LaNiSnN (P4/nmm)

This crystal was built from LaNiSiN (P4/nmm; itself a constructed crystal) by replacing Si by Sn.

Method
r2SCAN: meta-GGA DFT (our DFT code), gave the structure
HSE06: hybrid DFT (our DFT code), relaxed for itself
PBEsol: plane-wave DFT (our DFT code), relaxed for itself

Computing times, on virtual CPUs of a shared AMD EPYC server
Method | k-points | One run
r2SCAN (our DFT code) | 9×9×4 | 52 s on 1 CPU
r2SCAN (VASP) | 9×9×4 | not given
PBEsol (our DFT code) | 9×9×4 | 36 s on 1 CPU
r2SCAN+rVV10 (our DFT code) | 9×9×4 | 45 s on 1 CPU
r2SCAN-L (VASP) | 9×9×4 | not given
HSE06 (our DFT code) | 9×9×4 | 2.1 min on 6 CPUs
PBEsol+DMFT (w2dynamics) | 10×10×4 | not given
One run is the wall time to compute the 8-atom cell from scratch, at fixed geometry with those k-points, plus any analysis of its bands, orbitals and charges, which differs between methods. DMFT's k-points and times are for primitive cells, which can have fewer atoms, and one run covers its bands and all the iterations of its loop.

The properties listed below are for a state with no moment on Ni. HSE06 tends to make a metal's bands too wide and its moments too large, so a GGA is often nearer to measurement. The density of states is a broadened average over interpolated bands, and can be 20% or more from the value at the Fermi level itself.

Properties
Property | r2SCAN | HSE06 | PBEsol
Formation energy (eV/atom) | −0.754 | −0.699 | −0.728
Volume per atom (Å³) | 18.19 | 17.95 | 17.68
Density of states within 0.4 eV of E_F (states/eV per atom) | 0.40 | 0.30 | 0.41

It has no band gap in r2SCAN. It has none in HSE06 either. The machine-learned potential SevenNet-0 has no result, as it relaxes the crystal to another structure. Dynamical mean-field theory (PBEsol+DMFT in w2dynamics; U = 8.9 eV and J = 0.93 eV on Ni d; a static U of 6 eV on N p; no 4f states) describes the paramagnet at 600 K. Such results depend on U and J, and some true Mott insulators stay metals. The paramagnet is a Fermi liquid. It has a mass enhancement of 1.2 and no large unscreened d moment.

Stability
At 0 K, PBEsol finds no imaginary vibration at the zone centre.

Structure
{"space_group": "P4/nmm (No. 129, origin choice 1)", "abc_angstrom": [3.907, 3.907, 9.53], "angles": [90, 90, 90], "sites": [["N", "2c", 0, 0.5, 0.3874], ["Sn", "2c", 0, 0.5, 0.1595], ["Ni", "2a", 0, 0, 0], ["La", "2c", 0.5, 0, 0.3654]]}